Relaxed structures from a DFT study of C2H4 adsorbed on bare monoclinic ZrO2(-111)

They can include metastable forms and reference structures, such as a clean host or a free molecule. Learned potentials proposed many of the starting structures, and made any amorphous part.

A slab (C2H4O72Zr36), relaxed in r2SCAN+rVV10 with the first 36 atoms held:
114
Lattice="11.9703 0 0 -4.9808 11.1149 0 0 0 30" pbc="T T F"
O 8.003 3.232 5
O 2.352 6.937 5
O -3.298 10.642 5
O 10.682 0.442 5.446
O 5.032 4.147 5.446
O -0.619 7.852 5.446
O 4.436 0.532 5.537
O -1.214 4.237 5.537
O 5.106 7.942 5.537
O 8.232 0.659 5.926
Zr 9.528 2.347 5.899
O 2.582 4.364 5.926
Zr 3.877 6.052 5.899
O -3.069 8.069 5.926
Zr -1.773 9.757 5.899
O 1.8 2.027 6.142
O 8.12 5.732 6.142
O 2.47 9.437 6.142
Zr 3.832 2.599 6.155
Zr -1.819 6.304 6.155
Zr 4.501 10.009 6.155
Zr 6.307 0.128 6.431
Zr 0.589 0.353 6.428
Zr 0.657 3.833 6.431
Zr 6.909 4.058 6.428
Zr 6.976 7.538 6.431
Zr 1.258 7.763 6.428
O 5.876 2.143 6.948
O 0.226 5.848 6.948
O 6.546 9.553 6.948
O -0.562 2.257 7.149
O 5.758 5.962 7.149
O 0.108 9.667 7.149
O 8.593 3.098 7.498
O 2.943 6.803 7.498
O -2.708 10.508 7.498
O 3.774 2.96 8.143
O -1.874 6.659 8.138
O 4.447 10.37 8.137
O 6.69 0.217 8.511
O 1.048 3.92 8.513
O 7.364 7.625 8.508
O 0.243 0.305 8.739
O 6.561 4.009 8.738
O 0.91 7.71 8.739
Zr -0.105 5.769 9.049
Zr 6.211 9.478 9.048
Zr 5.532 2.075 9.061
O 4.248 0.471 9.202
O -1.399 4.178 9.198
O 4.918 7.885 9.193
Zr -0.275 2.294 9.288
Zr 6.041 5.996 9.287
Zr 0.392 9.701 9.285
Zr 8.618 3.609 9.516
Zr 2.967 7.316 9.514
Zr -2.684 11.017 9.518
O 9.743 1.722 9.606
O 4.091 5.43 9.611
O -1.562 9.13 9.601
Zr 8.448 0.128 9.752
Zr 2.813 3.826 9.779
Zr -2.85 7.536 9.754
O 1.778 1.894 10.081
O 8.098 5.597 10.071
O 2.448 9.306 10.062
O 7.3 1.98 10.292
O 1.649 5.679 10.302
O -4.008 9.384 10.295
O 4.562 2.937 10.689
O -1.086 6.643 10.671
O 5.231 10.348 10.67
O -0.254 2.812 11.309
O 6.072 6.53 11.303
O 0.416 10.208 11.305
O 3.247 7.364 11.649
O -2.405 11.04 11.648
O 8.908 3.646 11.655
O 8.112 0.054 11.854
O 2.475 3.76 11.891
O -3.186 7.463 11.857
Zr 1.429 1.839 12.372
Zr 7.68 2.068 12.366
Zr 7.752 5.549 12.364
Zr 2.031 5.784 12.376
Zr 2.101 9.257 12.373
Zr -3.62 9.474 12.374
O 6.538 3.877 12.617
O 0.216 0.171 12.654
Zr 4.509 3.293 12.721
Zr -1.143 7.005 12.652
O 0.887 7.583 12.661
Zr 5.176 10.715 12.65
O 5.76 1.534 12.888
Zr -1.187 3.556 12.909
O 0.107 5.247 12.9
Zr 5.124 7.267 12.897
O 6.429 8.953 12.902
Zr -0.522 10.954 12.9
O 3.296 1.71 13.348
O 9.547 1.667 13.274
O 3.891 5.419 13.281
O -1.75 9.073 13.276
O -2.348 5.458 13.362
O 3.976 9.167 13.36
O 0.337 2.665 13.808
O 6.645 6.36 13.803
O 1.005 10.076 13.805
H 5.763 4.709 15.154
C 5.525 3.693 15.454
H 3.428 3.94 15.528
H 6.362 3.018 15.609
C 4.276 3.273 15.65
H 4.052 2.26 15.958

A slab (C2H4O72Zr36), relaxed in r2SCAN+rVV10 with the first 36 atoms held:
114
Lattice="11.9703 0 0 -4.9808 11.1149 0 0 0 30" pbc="T T F"
O 8.003 3.232 5
O 2.352 6.937 5
O -3.298 10.642 5
O 10.682 0.442 5.446
O 5.032 4.147 5.446
O -0.619 7.852 5.446
O 4.436 0.532 5.537
O -1.214 4.237 5.537
O 5.106 7.942 5.537
O 8.232 0.659 5.926
Zr 9.528 2.347 5.899
O 2.582 4.364 5.926
Zr 3.877 6.052 5.899
O -3.069 8.069 5.926
Zr -1.773 9.757 5.899
O 1.8 2.027 6.142
O 8.12 5.732 6.142
O 2.47 9.437 6.142
Zr 3.832 2.599 6.155
Zr -1.819 6.304 6.155
Zr 4.501 10.009 6.155
Zr 6.307 0.128 6.431
Zr 0.589 0.353 6.428
Zr 0.657 3.833 6.431
Zr 6.909 4.058 6.428
Zr 6.976 7.538 6.431
Zr 1.258 7.763 6.428
O 5.876 2.143 6.948
O 0.226 5.848 6.948
O 6.546 9.553 6.948
O -0.562 2.257 7.149
O 5.758 5.962 7.149
O 0.108 9.667 7.149
O 8.593 3.098 7.498
O 2.943 6.803 7.498
O -2.708 10.508 7.498
O 3.774 2.959 8.143
O -1.875 6.658 8.138
O 4.446 10.37 8.137
O 6.69 0.217 8.511
O 1.047 3.92 8.513
O 7.363 7.624 8.508
O 0.242 0.304 8.739
O 6.561 4.009 8.738
O 0.909 7.71 8.739
Zr -0.105 5.769 9.049
Zr 6.21 9.477 9.048
Zr 5.532 2.075 9.061
O 4.247 0.471 9.203
O -1.4 4.178 9.199
O 4.918 7.885 9.194
Zr -0.276 2.294 9.288
Zr 6.041 5.995 9.287
Zr 0.392 9.701 9.285
Zr 8.618 3.609 9.516
Zr 2.967 7.316 9.514
Zr -2.685 11.017 9.518
O 9.742 1.722 9.606
O 4.091 5.43 9.61
O -1.563 9.129 9.601
Zr 8.447 0.128 9.752
Zr 2.812 3.825 9.779
Zr -2.851 7.535 9.754
O 1.777 1.893 10.081
O 8.097 5.597 10.071
O 2.447 9.306 10.062
O 7.299 1.979 10.292
O 1.649 5.678 10.301
O -4.008 9.383 10.295
O 4.562 2.937 10.689
O -1.087 6.643 10.671
O 5.231 10.348 10.67
O -0.255 2.811 11.31
O 6.071 6.527 11.303
O 0.415 10.207 11.306
O 3.246 7.364 11.649
O -2.406 11.038 11.647
O 8.906 3.645 11.656
O 8.111 0.054 11.854
O 2.474 3.76 11.891
O -3.187 7.462 11.858
Zr 1.427 1.839 12.371
Zr 7.679 2.068 12.367
Zr 7.75 5.548 12.366
Zr 2.03 5.784 12.375
Zr 2.1 9.257 12.373
Zr -3.622 9.473 12.374
O 6.537 3.876 12.623
O 0.215 0.17 12.655
Zr 4.507 3.292 12.721
Zr -1.145 7.004 12.652
O 0.885 7.583 12.661
Zr 5.175 10.714 12.65
O 5.758 1.533 12.889
Zr -1.188 3.555 12.909
O 0.106 5.247 12.9
Zr 5.123 7.267 12.897
O 6.428 8.952 12.901
Zr -0.524 10.953 12.9
O 3.294 1.708 13.346
O 9.546 1.666 13.275
O 3.889 5.42 13.28
O -1.751 9.073 13.276
O -2.349 5.458 13.363
O 3.975 9.167 13.36
O 0.336 2.665 13.808
O 6.642 6.359 13.804
O 1.004 10.076 13.805
H 5.718 4.704 15.154
C 5.473 3.692 15.463
H 3.376 3.949 15.509
H 6.304 3.015 15.634
C 4.219 3.28 15.65
H 3.985 2.272 15.966

A slab (C2H4O72Zr36), relaxed in r2SCAN+rVV10 with the first 36 atoms held:
114
Lattice="11.9703 0 0 -4.9808 11.1149 0 0 0 30" pbc="T T F"
O 8.003 3.232 5
O 2.352 6.937 5
O -3.298 10.642 5
O 10.682 0.442 5.446
O 5.032 4.147 5.446
O -0.619 7.852 5.446
O 4.436 0.532 5.537
O -1.214 4.237 5.537
O 5.106 7.942 5.537
O 8.232 0.659 5.926
Zr 9.528 2.347 5.899
O 2.582 4.364 5.926
Zr 3.877 6.052 5.899
O -3.069 8.069 5.926
Zr -1.773 9.757 5.899
O 1.8 2.027 6.142
O 8.12 5.732 6.142
O 2.47 9.437 6.142
Zr 3.832 2.599 6.155
Zr -1.819 6.304 6.155
Zr 4.501 10.009 6.155
Zr 6.307 0.128 6.431
Zr 0.589 0.353 6.428
Zr 0.657 3.833 6.431
Zr 6.909 4.058 6.428
Zr 6.976 7.538 6.431
Zr 1.258 7.763 6.428
O 5.876 2.143 6.948
O 0.226 5.848 6.948
O 6.546 9.553 6.948
O -0.562 2.257 7.149
O 5.758 5.962 7.149
O 0.108 9.667 7.149
O 8.593 3.098 7.498
O 2.943 6.803 7.498
O -2.708 10.508 7.498
O 3.775 2.951 8.139
O -1.873 6.662 8.136
O 4.443 10.366 8.143
O 6.697 0.214 8.513
O 1.043 3.919 8.509
O 7.358 7.626 8.511
O 0.24 0.304 8.736
O 6.56 4.004 8.738
O 0.912 7.713 8.738
Zr 5.544 2.064 9.049
Zr -0.109 5.772 9.049
Zr 6.202 9.484 9.06
O 4.252 0.472 9.203
O -1.401 4.179 9.199
O 4.919 7.881 9.212
Zr -0.279 2.289 9.288
Zr 6.042 5.994 9.285
Zr 0.395 9.702 9.29
Zr 8.617 3.61 9.515
Zr 2.965 7.311 9.518
Zr -2.682 11.02 9.514
O 9.739 1.726 9.606
O 4.085 5.423 9.597
O -1.558 9.131 9.604
Zr 8.461 0.12 9.778
Zr 2.799 3.829 9.757
Zr -2.853 7.536 9.751
O 1.776 1.891 10.072
O 8.098 5.6 10.061
O 2.448 9.302 10.08
O 7.298 1.973 10.302
O 1.643 5.679 10.297
O -3.998 9.391 10.287
O 4.565 2.942 10.671
O -1.087 6.645 10.669
O 5.235 10.357 10.687
O -0.253 2.81 11.307
O 6.056 6.477 11.309
O 0.414 10.211 11.313
O 8.891 3.657 11.651
O 3.244 7.337 11.653
O -2.395 11.053 11.655
O 8.121 0.049 11.889
O 2.46 3.754 11.86
O -3.191 7.46 11.852
Zr 1.425 1.84 12.376
Zr 7.677 2.075 12.375
Zr 7.747 5.548 12.377
Zr 2.027 5.767 12.376
Zr 2.099 9.248 12.38
Zr -3.619 9.477 12.36
O 0.224 0.162 12.65
Zr -1.146 7.006 12.65
Zr 4.503 3.297 12.654
O 6.536 3.873 12.679
O 0.885 7.577 12.663
Zr 5.18 10.697 12.715
O 6.421 8.928 12.832
O 5.751 1.536 12.89
Zr -1.199 3.559 12.897
O 0.105 5.243 12.894
Zr 5.122 7.246 12.897
Zr -0.52 10.961 12.909
O 9.538 1.706 13.269
O 3.896 5.364 13.277
O -1.757 9.072 13.275
O 3.299 1.751 13.367
O -2.346 5.46 13.362
O 3.968 9.127 13.367
O 0.316 2.654 13.81
O 6.654 6.379 13.808
O 1.002 10.073 13.811
H 11.054 1.126 15.42
H 7.199 10.055 15.447
C 10.5 0.208 15.579
C 6.126 10.137 15.58
H 5.587 9.213 15.746
H 9.432 0.291 15.751

A slab (C2H4O72Zr36), relaxed in r2SCAN+rVV10 with the first 36 atoms held:
114
Lattice="11.9703 0 0 -4.9808 11.1149 0 0 0 30" pbc="T T F"
O 8.003 3.232 5
O 2.352 6.937 5
O -3.298 10.642 5
O 10.682 0.442 5.446
O 5.032 4.147 5.446
O -0.619 7.852 5.446
O 4.436 0.532 5.537
O -1.214 4.237 5.537
O 5.106 7.942 5.537
O 8.232 0.659 5.926
Zr 9.528 2.347 5.899
O 2.582 4.364 5.926
Zr 3.877 6.052 5.899
O -3.069 8.069 5.926
Zr -1.773 9.757 5.899
O 1.8 2.027 6.142
O 8.12 5.732 6.142
O 2.47 9.437 6.142
Zr 3.832 2.599 6.155
Zr -1.819 6.304 6.155
Zr 4.501 10.009 6.155
Zr 6.307 0.128 6.431
Zr 0.589 0.353 6.428
Zr 0.657 3.833 6.431
Zr 6.909 4.058 6.428
Zr 6.976 7.538 6.431
Zr 1.258 7.763 6.428
O 5.876 2.143 6.948
O 0.226 5.848 6.948
O 6.546 9.553 6.948
O -0.562 2.257 7.149
O 5.758 5.962 7.149
O 0.108 9.667 7.149
O 8.593 3.098 7.498
O 2.943 6.803 7.498
O -2.708 10.508 7.498
O 3.774 2.949 8.137
O -1.877 6.657 8.137
O 4.444 10.362 8.139
O 6.693 0.216 8.513
O 1.042 3.918 8.51
O 7.362 7.625 8.511
O 0.241 0.301 8.738
O 6.56 4.005 8.736
O 0.909 7.716 8.738
Zr 5.543 2.068 9.048
Zr -0.108 5.774 9.047
Zr 6.211 9.478 9.049
O 4.253 0.47 9.214
O -1.398 4.176 9.208
O 4.921 7.883 9.208
Zr -0.278 2.288 9.288
Zr 6.042 5.993 9.289
Zr 0.389 9.705 9.307
Zr 8.618 3.606 9.519
Zr 2.965 7.316 9.515
Zr -2.68 11.015 9.521
O 9.739 1.719 9.599
O 4.087 5.427 9.597
O -1.566 9.13 9.602
Zr 8.449 0.126 9.758
Zr 2.799 3.834 9.751
Zr -2.853 7.532 9.755
O 1.78 1.888 10.071
O 8.098 5.592 10.067
O 2.446 9.304 10.072
O 7.296 1.977 10.3
O 1.646 5.689 10.291
O -4.002 9.39 10.298
O 4.569 2.95 10.661
O -1.086 6.648 10.663
O 5.238 10.355 10.669
O -0.259 2.784 11.312
O 6.06 6.49 11.312
O 0.396 10.188 11.338
O 8.903 3.636 11.661
O 3.251 7.346 11.655
O -2.395 11.051 11.678
O 2.459 3.764 11.843
O -3.197 7.448 11.85
O 8.115 0.049 11.857
Zr 1.435 1.837 12.365
Zr 7.683 2.059 12.381
Zr 7.754 5.54 12.38
Zr 2.032 5.77 12.373
Zr 2.1 9.245 12.372
Zr -3.611 9.467 12.373
Zr 4.509 3.311 12.639
Zr -1.142 6.995 12.645
O 0.227 0.158 12.68
O 6.545 3.865 12.669
O 0.894 7.567 12.678
Zr 5.182 10.704 12.652
O 5.756 1.531 12.909
Zr -1.185 3.543 12.911
O 0.109 5.228 12.875
Zr 5.134 7.254 12.907
O 6.433 8.938 12.88
Zr -0.52 10.959 12.976
O 9.55 1.656 13.281
O 3.305 1.79 13.34
O 3.9 5.366 13.274
O -1.739 9.026 13.253
O -2.341 5.45 13.365
O 3.986 9.157 13.36
O 0.342 2.657 13.808
O 6.657 6.367 13.809
O 1.042 10.07 13.819
H 2.202 0.534 15.389
C -2.045 10.912 15.702
H 4.547 1.155 15.759
C 4.208 0.135 15.906
H -2.389 9.899 15.87
H -0.034 10.53 16.235
